Relaxed point defects in Cs2In2SiSe6 (I4/mcm)

Each is one defect in a periodic cell, named by the atoms that it adds and removes. Nearby atoms may have rearranged, and its site needn't be the most stable one. Unless it was free, the lattice is the bulk crystal's, which may come from another functional.

Si in place of one In atom (Cs24In23Se72Si13, charge +1), relaxed in r2SCAN+rVV10:
132
Lattice="13.02 4.34 9.8029 4.34 -13.02 -9.8029 4.34 13.02 -9.8029" pbc="T T T"
Cs 8.673 -0.093 -17.538
Se 7.366 -3.097 -16.095
Si 8.679 4.339 -14.788
Se 7.388 3.052 -13.452
Se 9.967 5.631 -13.453
Se 11.698 1.319 -13.376
Se 7.387 -5.649 -13.305
Se 9.966 -3.047 -13.348
Se 16.071 3.049 -13.348
Cs 8.675 0.006 -11.862
Cs 13.014 4.346 -11.861
In 8.696 -4.327 -11.471
In 12.986 0.033 -11.483
In 8.675 4.344 -11.544
In 17.35 4.32 -11.472
Se 10.087 2.933 -9.89
Se 7.266 5.754 -9.886
Se 10.096 -5.761 -9.808
Se 7.256 -2.925 -9.814
Se 11.588 -1.402 -9.821
Se 5.764 1.449 -9.82
Se 14.426 1.431 -9.825
Se 18.787 2.918 -9.81
Se 15.949 5.76 -9.815
Se 11.573 7.253 -9.814
Se 5.769 10.053 -9.815
Se 5.631 -7.387 -9.477
In 13.032 -0.007 -8.157
In 8.678 4.344 -8.2
In 17.353 4.326 -8.154
In 4.339 8.641 -8.153
Si 4.339 -8.681 -8.098
In 8.69 -4.327 -8.15
In 4.336 0.046 -8.149
In 12.984 8.674 -8.14
Cs 13.028 -4.329 -7.772
Cs 8.695 0.011 -7.772
Cs 17.357 -0.013 -7.773
Cs 13.014 4.326 -7.773
Cs 4.337 4.351 -7.759
Cs 8.667 8.674 -7.757
Cs 8.771 -8.666 -7.732
Cs 4.344 -4.25 -7.732
Cs 17.27 8.672 -7.727
Se 5.553 -9.895 -6.552
Se 3.125 -7.466 -6.553
Se 11.776 -7.363 -6.285
Se 7.381 -5.629 -6.306
Se 9.976 -3.046 -6.284
Se 14.325 -1.299 -6.286
Se 5.642 -1.246 -6.295
Se 3.032 1.319 -6.274
Se 11.738 1.288 -6.298
Se 16.071 3.04 -6.287
Se 7.391 3.054 -6.332
Se 9.976 5.63 -6.338
Se 18.656 5.634 -6.31
Se 5.634 7.363 -6.281
Se 14.271 7.372 -6.278
Se 11.71 9.979 -6.274
Se 7.386 11.72 -6.301
Si 8.671 -4.339 -4.911
Si 4.339 0.025 -4.907
Si 13.027 -0.003 -4.911
Si 8.689 4.341 -4.944
Si 17.365 4.346 -4.917
Si 4.334 8.655 -4.906
Si 12.997 8.678 -4.889
Si 8.669 13.026 -4.925
Si 17.363 -4.341 -4.833
Se 9.978 3.047 -3.559
Se 7.41 5.64 -3.554
Se 18.681 11.696 -3.575
Se 14.335 -7.391 -3.5
Se 9.947 -5.645 -3.528
Se 7.374 -3.046 -3.536
Se 3.055 -1.29 -3.536
Se 11.729 -1.293 -3.532
Se 5.634 1.312 -3.523
Se 14.318 1.292 -3.53
Se 18.67 3.069 -3.532
Se 16.071 5.643 -3.541
Se 11.708 7.392 -3.499
Se 14.304 9.962 -3.51
Se 9.945 11.746 -3.523
Se 16.075 -3.055 -3.406
Cs 4.336 -4.34 -2.062
Cs 12.983 -4.341 -2.058
Cs 8.681 -0.002 -2.067
Cs 17.36 0.039 -2.06
Cs 13.03 4.335 -2.069
Cs 8.665 8.688 -2.054
Cs 17.362 8.677 -2.059
Cs 13.024 13.017 -2.062
Cs 4.377 4.345 -2.048
In 8.656 -4.342 -1.665
In 4.336 0.011 -1.671
In 13.026 -0.006 -1.672
In 8.704 4.348 -1.686
In 17.364 4.359 -1.671
In 17.385 12.965 -1.677
In 17.361 -4.344 -1.572
In 13.015 8.675 -1.635
Se 10.073 -2.93 0.002
Se 5.75 -1.416 -0.017
Se 14.448 -1.429 -0.007
Se 2.907 1.429 -0.009
Se 11.608 1.414 -0.015
Se 7.29 2.932 -0.01
Se 15.946 2.948 -0.002
Se 10.122 5.766 -0.02
Se 14.436 7.268 0.04
Se 11.61 10.094 0.044
Se 15.953 11.561 -0.02
Se 16.066 -5.634 0.325
In 4.335 -0.001 1.641
In 13.019 -0.003 1.645
In 8.716 4.348 1.65
In 13.024 8.679 1.713
Cs 8.684 0.003 2.04
Cs 13.023 4.343 2.041
Se 11.72 -1.297 3.503
Se 5.634 1.288 3.501
Se 14.306 1.296 3.508
Se 9.998 3.048 3.521
Se 11.732 7.39 3.599
Se 14.313 9.97 3.599
Si 13.026 -0.016 4.879
Si 8.708 4.346 4.898
Se 11.742 1.252 6.286
Se 14.31 7.392 6.397
Cs 13.034 4.292 7.744

In in place of one Si atom (Cs24In25Se72Si11, charge -1), relaxed in r2SCAN+rVV10:
132
Lattice="13.02 4.34 9.8029 4.34 -13.02 -9.8029 4.34 13.02 -9.8029" pbc="T T T"
Cs 8.674 -0.018 -17.583
Se 7.398 -3.039 -16.098
In 8.681 4.337 -14.705
Se 11.715 1.306 -13.36
Se 7.385 -5.636 -13.333
Se 9.963 -3.047 -13.325
Se 16.07 3.05 -13.313
Se 7.273 2.934 -13.05
Se 10.086 5.745 -13.052
Cs 8.705 -0.011 -11.865
Cs 13.028 4.31 -11.86
In 8.67 -4.347 -11.461
In 13.002 0.024 -11.484
In 17.366 4.348 -11.452
In 8.682 4.339 -11.4
Se 5.771 -7.25 -9.89
Se 10.098 -5.758 -9.802
Se 7.26 -2.926 -9.801
Se 11.603 -1.413 -9.819
Se 5.755 1.412 -9.766
Se 14.444 1.42 -9.821
Se 18.783 2.919 -9.799
Se 15.944 5.764 -9.798
Se 11.603 7.269 -9.759
Se 5.764 10.1 -9.814
Se 10.12 2.906 -9.713
Se 7.246 5.776 -9.713
In 4.337 -8.685 -8.205
In 13.008 0.023 -8.16
In 4.351 8.681 -8.152
In 8.654 -4.364 -8.131
In 4.339 -0.027 -8.133
In 8.682 4.34 -8.106
In 17.387 4.367 -8.135
In 13.038 8.696 -8.135
Cs 8.691 -8.67 -7.769
Cs 4.355 -4.342 -7.787
Cs 13.011 -4.337 -7.752
Cs 8.667 -0.006 -7.76
Cs 17.364 0.008 -7.756
Cs 13.028 4.36 -7.753
Cs 17.355 8.668 -7.779
Cs 4.344 4.333 -7.745
Cs 8.675 8.691 -7.737
Se 5.747 -10.091 -6.558
Se 2.932 -7.275 -6.555
Se 11.717 -7.392 -6.27
Se 7.37 -5.654 -6.26
Se 9.955 -3.066 -6.274
Se 5.621 -1.335 -6.271
Se 14.303 -1.277 -6.301
Se 3.044 1.273 -6.271
Se 11.719 1.31 -6.29
Se 16.087 3.065 -6.281
Se 18.677 5.652 -6.266
Se 5.637 7.388 -6.283
Se 14.342 7.413 -6.271
Se 11.733 9.989 -6.274
Se 7.386 11.728 -6.294
Se 7.384 3.043 -6.24
Se 9.971 5.643 -6.239
Si 13.021 -8.677 -4.891
Si 8.663 -4.357 -4.882
Si 4.335 -0.029 -4.897
Si 13.012 0.012 -4.913
Si 8.676 4.343 -4.875
Si 17.379 4.357 -4.891
Si 4.337 8.681 -4.908
Si 13.034 8.698 -4.902
Si 8.677 13.027 -4.92
Se 16.064 -3.04 -3.566
Se 14.321 -7.388 -3.516
Se 9.973 -5.64 -3.505
Se 7.372 -3.057 -3.504
Se 3.04 -1.325 -3.521
Se 11.719 -1.286 -3.538
Se 5.624 1.273 -3.519
Se 14.309 1.301 -3.534
Se 9.97 3.048 -3.491
Se 18.662 3.046 -3.515
Se 7.376 5.635 -3.493
Se 16.079 5.646 -3.511
Se 11.733 7.407 -3.523
Se 14.329 9.989 -3.519
Se 9.967 11.742 -3.528
Se 18.665 11.714 -3.548
Cs 13.031 -4.331 -2.055
Cs 17.356 -0.004 -2.056
Cs 8.678 8.698 -2.077
Cs 13.025 13.023 -2.09
Cs 4.306 -4.342 -2.023
Cs 8.665 -0.007 -2.013
Cs 4.325 4.319 -2.043
Cs 13.026 4.356 -2.043
Cs 17.36 8.712 -2.042
In 17.359 -4.341 -1.698
In 4.334 -0.03 -1.662
In 13.01 0.007 -1.673
In 17.379 4.353 -1.653
In 13.035 8.69 -1.665
In 17.383 13.003 -1.673
In 8.663 -4.356 -1.646
In 8.672 4.341 -1.636
Se 15.927 -5.777 -0.092
Se 10.104 -2.911 -0.008
Se 5.754 -1.427 0.016
Se 14.436 -1.42 -0.041
Se 2.914 1.41 -0.033
Se 11.604 1.415 0.009
Se 7.26 2.913 0.021
Se 15.937 2.917 -0.011
Se 10.099 5.761 0.018
Se 14.447 7.262 -0.008
Se 11.602 10.11 -0.015
Se 15.943 11.608 -0.007
In 4.324 0.017 1.649
In 13.04 -0.022 1.648
In 13.018 8.68 1.64
In 8.676 4.341 1.676
Cs 8.681 0.008 2.092
Cs 13.026 4.327 2.08
Se 11.726 -1.293 3.509
Se 5.637 1.294 3.506
Se 14.319 1.285 3.508
Se 9.974 3.045 3.534
Se 11.724 7.385 3.495
Se 14.313 9.974 3.496
Si 13.028 -0.009 4.887
Si 13.02 8.678 4.877
Se 14.315 7.378 6.24
Se 11.743 1.284 6.278
Cs 13.035 4.333 7.752
